Relaxed point defects in Si2GeC3 (Cmc21)

Each is one defect in a periodic cell, named by the atoms that it adds and removes. Nearby atoms may have rearranged, and its site needn't be the most stable one. Unless it was free, the lattice is the bulk crystal's, which may come from another functional.

One interstitial H atom (C48Ge16HSi32, charge +1), loosely relaxed in HSE06:
97
Lattice="0 10.8006 0 -9.3574 5.4003 0 0 5.4003 10.2565" pbc="T T T"
Ge -4.676 6.324 0
Ge -0.007 9.014 0.003
Ge -4.68 11.719 0.004
H -6.749 5.703 1.541
C -3.058 3.568 1.893
C -7.675 6.234 1.863
C -1.619 6.258 1.891
C -6.296 8.987 1.893
C -3.059 8.967 1.892
C -7.736 11.671 1.893
C -1.604 11.659 1.885
C -6.309 14.369 1.9
C -4.682 6.381 1.996
C -9.341 9.062 1.98
C -0.016 9.058 1.99
C -4.67 11.773 1.987
Ge -0.044 1.805 2.586
Ge -4.674 4.48 2.586
Si -1.579 4.506 2.563
Si -3.095 7.208 2.564
Ge -0.005 7.167 2.576
Si -6.205 7.282 2.612
Si -7.775 9.92 2.567
Ge -4.669 9.891 2.577
Si -1.583 9.898 2.567
Si -6.248 12.602 2.565
Si -3.101 12.613 2.564
Si -7.819 15.231 2.612
C -1.619 4.526 4.455
C -6.295 7.238 4.475
C -3.056 7.231 4.457
C -7.734 9.933 4.459
C -1.621 9.928 4.458
C -6.296 12.63 4.458
C -3.053 12.631 4.456
C -7.739 15.326 4.473
C -9.345 17.919 4.541
C -0.001 7.126 4.556
C -4.677 9.828 4.556
C -4.679 15.228 4.56
Ge -4.669 6.316 5.146
Si -1.576 6.287 5.125
Ge -9.353 9.023 5.135
Si -6.252 9.001 5.14
Si -3.104 8.989 5.13
Ge -0.009 9.012 5.147
Si -7.781 11.692 5.127
Ge -4.675 11.718 5.139
Si -1.578 11.684 5.126
Si -6.249 14.384 5.134
Si -3.101 14.389 5.129
Si -7.775 17.088 5.134
C -1.626 6.266 7.018
C -6.3 8.97 7.028
C -3.059 8.97 7.024
C -7.738 11.669 7.023
C -1.619 11.67 7.018
C -6.301 14.369 7.023
C -3.059 14.369 7.022
C -7.737 17.069 7.021
C -0.002 9.074 7.121
C -4.677 11.772 7.12
C -0.001 14.468 7.114
C -4.68 17.172 7.122
Si -3.106 7.21 7.69
Ge -0.01 7.184 7.681
Si -7.785 9.907 7.683
Ge -4.68 9.883 7.704
Si -1.579 9.911 7.689
Si -6.252 12.612 7.682
Si -3.103 12.611 7.687
Ge -0.001 12.58 7.699
Si -7.782 15.31 7.689
Ge -4.679 15.281 7.701
Si -1.578 15.308 7.686
Si -6.255 18.01 7.691
C -3.063 7.234 9.585
C -7.746 9.934 9.583
C -1.627 9.934 9.585
C -6.306 12.637 9.582
C -3.059 12.634 9.584
C -7.738 15.335 9.585
C -1.622 15.331 9.583
C -6.304 18.031 9.586
C -0.024 7.141 9.667
C -4.685 9.83 9.689
C -0.004 12.528 9.681
C -4.681 15.229 9.682
Ge -0.005 9.027 10.249
Si -7.815 11.709 10.162
Si -6.256 14.397 10.25
Si -1.586 17.089 10.24
Si -6.26 19.786 10.249
Si -3.107 8.992 10.253
Si -1.579 11.69 10.252
Si -3.105 14.392 10.252
Si -7.785 17.093 10.253

One interstitial H atom (C48Ge16HSi32, atomic moments summing to 0.6 μB), relaxed in HSE06:
97
Lattice="0 10.8006 0 -9.3574 5.4003 0 0 5.4003 10.2565" pbc="T T T"
C -3.062 3.568 1.878
C -7.738 6.255 1.864
C -1.626 6.268 1.877
C -6.284 8.977 1.859
C -3.059 8.967 1.877
C -7.74 11.668 1.878
C -1.631 11.662 1.874
C -6.302 14.365 1.877
C -0.014 3.679 1.961
C -4.68 6.37 1.975
C -0.002 9.071 1.975
C -4.681 11.774 1.974
Ge -0.002 1.781 2.55
Si -1.582 4.511 2.543
Si -6.266 7.214 2.54
Si -3.106 7.209 2.545
Si -7.783 9.897 2.544
Si -1.578 9.907 2.545
Si -6.258 12.607 2.545
Si -3.106 12.609 2.544
Si -7.783 15.306 2.543
Ge -4.683 4.481 2.554
Ge -0.003 7.179 2.554
Ge -4.675 9.884 2.553
H -7.721 8.125 3.379
C -1.624 4.531 4.44
C -3.057 7.232 4.44
C -1.623 9.929 4.441
C -6.301 12.632 4.441
C -3.06 12.631 4.44
C -7.737 15.331 4.44
C -0.003 7.129 4.538
C -6.297 7.23 4.451
C -4.678 9.828 4.537
C -7.735 9.939 4.452
C -0.009 12.522 4.545
C -4.68 15.225 4.537
Ge -0.006 3.618 5.127
Ge -4.669 6.311 5.123
Si -1.576 6.29 5.109
Si -6.248 8.996 5.123
Si -3.104 8.99 5.11
Ge -0.002 9.019 5.119
Si -7.784 11.7 5.114
Ge -4.68 11.719 5.119
Si -1.584 11.686 5.111
Si -6.255 14.39 5.11
Si -3.104 14.389 5.109
Si -7.786 17.085 5.118
C -1.624 6.266 7.005
C -6.3 8.968 7.011
C -3.059 8.967 7.005
C -7.738 11.67 7.007
C -1.626 11.666 7.006
C -6.302 14.368 7.005
C -3.058 14.367 7.004
C -7.738 17.068 7.009
C -0.001 9.072 7.102
C -4.68 11.771 7.102
C -0.003 14.471 7.105
C -4.679 17.171 7.103
Si -3.104 7.209 7.675
Ge -0.004 7.181 7.683
Si -7.784 9.909 7.675
Ge -4.679 9.881 7.688
Si -1.579 9.908 7.674
Si -6.255 12.609 7.674
Si -3.106 12.609 7.675
Ge -0.004 12.579 7.686
Si -7.783 15.309 7.675
Ge -4.678 15.281 7.681
Si -1.578 15.309 7.676
Si -6.255 18.009 7.676
C -3.059 7.232 9.569
C -7.738 9.929 9.566
C -1.624 9.931 9.567
C -6.301 12.63 9.567
C -3.059 12.632 9.569
C -7.738 15.331 9.568
C -1.623 15.33 9.57
C -6.301 18.03 9.57
C -0.004 7.125 9.665
C -4.68 9.827 9.669
C -0.002 12.526 9.667
C -4.678 15.228 9.66
Si -3.104 8.99 10.239
Ge -0.003 9.018 10.242
Si -7.784 11.687 10.233
Si -1.579 11.689 10.238
Si -6.252 14.391 10.229
Si -3.105 14.39 10.238
Ge -0.001 14.417 10.249
Si -7.783 17.089 10.24
Ge -4.679 17.117 10.248
Si -1.579 17.089 10.238
Si -6.257 19.79 10.238
Ge -4.68 11.718 10.251

One interstitial H atom (C48Ge16HSi32, charge -1), relaxed in HSE06:
97
Lattice="0 10.8006 0 -9.3574 5.4003 0 0 5.4003 10.2565" pbc="T T T"
Ge -4.692 6.324 0.022
Si -7.784 11.677 0.005
C -7.75 6.231 1.842
C -6.236 9.005 1.822
C -3.075 3.575 1.88
C -0.049 3.686 1.934
C -1.641 6.274 1.879
C -3.048 8.968 1.877
C -7.743 11.623 1.895
C -1.627 11.665 1.881
C -6.307 14.353 1.879
C -4.723 6.393 1.998
C 0 9.06 1.978
C -4.674 11.781 1.976
Si -1.591 4.516 2.535
Si -3.129 7.21 2.548
Ge -4.665 9.891 2.544
Si -1.572 9.911 2.543
Si -6.269 12.588 2.544
Si -3.099 12.613 2.542
Si -7.783 15.304 2.536
Ge -4.698 4.497 2.555
Ge -9.32 7.208 2.561
Si -6.368 7.287 2.589
Si -7.776 9.776 2.584
Ge -9.353 12.56 2.553
H -7.751 8.131 3.205
C -1.621 4.533 4.438
C -3.051 7.232 4.446
C -1.622 9.93 4.442
C -6.298 12.634 4.444
C -3.058 12.631 4.441
C -7.734 15.332 4.437
C -6.268 7.218 4.482
C -4.675 9.829 4.534
C -7.729 9.954 4.475
C -9.356 12.529 4.541
C -4.675 15.224 4.541
C -0.013 12.518 4.55
Ge -4.664 6.313 5.132
Si -1.572 6.291 5.107
Ge -9.351 9.015 5.116
Si -6.251 8.988 5.119
Si -3.104 8.99 5.108
Si -7.779 11.7 5.119
Ge -4.678 11.717 5.117
Si -1.581 11.687 5.114
Ge -9.356 14.421 5.114
Si -6.251 14.392 5.105
Si -3.099 14.388 5.104
Si -7.778 17.095 5.11
C -1.621 6.266 7.005
C -6.294 8.967 7.014
C -3.06 8.967 7.006
C -7.737 11.673 7.013
C -1.628 11.667 7.011
C -6.298 14.37 7.002
C -3.053 14.366 7.001
C -7.737 17.068 7.008
C -0.002 9.073 7.099
C -4.68 11.772 7.101
C -0.001 14.469 7.103
C -4.67 17.17 7.114
Si -3.1 7.209 7.681
Ge -0.002 7.182 7.686
Si -7.781 9.906 7.671
Ge -4.68 9.883 7.692
Si -1.581 9.91 7.672
Si -6.254 12.611 7.676
Si -3.107 12.609 7.679
Ge -0.001 12.578 7.689
Si -7.782 15.31 7.673
Ge -4.671 15.283 7.679
Si -1.573 15.307 7.675
Si -6.253 18.006 7.68
C -3.054 7.235 9.574
C -7.737 9.925 9.56
C -1.631 9.936 9.559
C -6.301 12.634 9.564
C -3.065 12.633 9.574
C -4.668 15.232 9.647
C -7.737 15.33 9.561
C -1.619 15.331 9.57
C -6.302 18.025 9.576
C -0.004 7.126 9.661
C -4.683 9.83 9.673
C -0.002 12.522 9.673
Si -3.107 8.994 10.243
Ge -0.009 9.022 10.238
Si -7.783 11.684 10.231
Si -1.584 11.691 10.242
Si -6.241 14.399 10.223
Si -3.101 14.393 10.24
Si -6.259 19.787 10.242
Ge -4.676 17.117 10.252
Si -1.576 17.09 10.252
Ge -9.355 19.816 10.253
